Relaxed surfaces of CoFe5Ga2 (P-4m2)

Miller indices refer to the conventional cell with roughly a = 4.1 Å, c = 5.8 Å. A slab's termination, or an adsorbate's site, needn't be the most stable one. Unless it was free, the lattice is the bulk crystal's, which may come from another functional.

A (113) slab (7 Co, 35 Fe and 14 Ga atoms, net moment 102.4 μB), relaxed in r2SCAN with the first 20 atoms held:
56
Lattice="5.562 0 0 2.781 10.387 0 0 0 25.2913" pbc="T T F"
Fe 4.171 7.592 10.831
Ga 6.952 7.59 10.828
Co 2.781 9.605 11.212
Fe 5.562 9.605 11.212
Fe 1.39 1.232 11.592
Ga 4.171 1.234 11.595
Fe 2.781 3.295 12.04
Fe 5.562 3.295 12.04
Ga 4.171 5.356 12.485
Fe 6.952 5.358 12.487
Fe 2.781 7.372 12.868
Co 5.562 7.372 12.868
Fe 6.952 9.385 13.249
Ga 4.171 9.387 13.251
Fe 2.781 1.061 13.696
Fe 5.562 1.061 13.696
Ga 1.39 3.122 14.141
Fe 4.171 3.124 14.144
Co 2.781 5.138 14.525
Fe 5.562 5.138 14.525
Fe 2.773 9.827 7.206
Fe 5.583 9.84 7.209
Ga 4.19 1.568 7.305
Fe 1.388 1.571 7.568
Fe 2.842 3.616 7.843
Co 5.554 3.567 7.972
Ga 4.209 5.694 8.096
Fe 6.941 5.592 8.325
Fe 2.758 7.726 8.655
Fe 5.603 7.748 8.671
Ga 4.167 9.779 9.24
Fe 6.957 9.817 9.216
Co 2.792 1.448 9.506
Fe 5.539 1.476 9.51
Ga 1.413 3.464 9.964
Fe 4.143 3.466 9.968
Fe 2.801 5.546 10.335
Fe 5.547 5.533 10.338
Fe 4.156 7.131 14.902
Ga 6.957 7.165 14.869
Fe 2.81 9.185 15.356
Fe 5.534 9.186 15.355
Fe 1.369 0.842 15.786
Ga 4.183 0.833 15.764
Co 5.545 2.846 16.181
Fe 2.794 2.856 16.166
Fe 1.375 4.83 16.494
Ga 4.165 4.869 16.659
Fe 5.602 6.908 16.933
Fe 2.728 6.9 17.001
Fe 6.945 8.966 17.302
Ga 4.192 8.891 17.561
Co 2.785 0.554 17.751
Fe 5.582 0.515 17.883
Fe 4.161 2.477 18.051
Ga 1.4 2.543 18.157
